Relaxed surfaces of NiAsReO7 (P-3)

Miller indices refer to the conventional cell with roughly a = 4.8 Å, c = 12.2 Å. A slab's termination, or an adsorbate's site, needn't be the most stable one. Unless it was free, the lattice is the bulk crystal's, which may come from another functional.

A (0001) slab (2 As, 2 Ni, 14 O and 2 Re atoms), relaxed in r2SCAN+rVV10+U:
20
Lattice="4.8516 0 0 -2.4258 4.2016 0 0 0 26.0447" pbc="T T F"
O 0 2.801 7.277
Re 0 2.801 8.97
O -0.749 1.353 9.576
O 1.629 2.877 9.576
O -0.88 4.173 9.576
Ni 0 0 10.873
O 0.883 1.539 12.019
O -1.534 2.668 12.019
O 0.651 4.196 12.019
As 2.426 1.401 13.003
As 0 2.801 13.042
O 1.774 0.005 14.026
O 3.96 1.534 14.026
O 1.543 2.662 14.026
Ni 0 0 15.172
O 3.306 0.028 16.469
O 0.797 1.325 16.469
O 3.174 2.849 16.469
Re 2.426 1.401 17.075
O 2.426 1.401 18.767

A (0001) slab (4 As, 4 Ni, 28 O and 4 Re atoms), relaxed in r2SCAN+rVV10+U with the first 22 atoms held:
40
Lattice="4.8516 0 0 -2.4258 4.2016 0 0 0 37.7595" pbc="T T F"
As 2.426 1.401 13.004
As 0 2.801 13.041
O 1.775 0.004 14.026
O 3.96 1.535 14.026
O 1.542 2.662 14.026
Ni 0 0 15.168
O 3.31 0.041 16.465
O 0.806 1.315 16.465
O 3.162 2.846 16.465
Re 2.426 1.401 17.084
O 2.426 1.401 18.785
O 0 2.801 18.975
Re 0 2.801 20.676
O -0.736 1.355 21.294
O 1.62 2.887 21.294
O -0.884 4.161 21.294
Ni 0 0 22.592
O 0.884 1.54 23.733
O -1.534 2.667 23.733
O 0.651 4.197 23.733
As 2.426 1.401 24.719
As 0 2.801 24.756
O 0 2.801 7.277
Re 0 2.801 8.97
O -0.749 1.353 9.576
O 1.629 2.877 9.576
O -0.88 4.173 9.576
Ni 0 0 10.873
O 0.883 1.539 12.019
O -1.534 2.668 12.019
O 0.651 4.196 12.019
O 1.774 0.005 25.741
O 3.96 1.534 25.741
O 1.543 2.662 25.741
Ni 0 0 26.886
O 3.306 0.028 28.184
O 0.797 1.325 28.184
O 3.174 2.849 28.184
Re 2.426 1.401 28.789
O 2.426 1.401 30.482
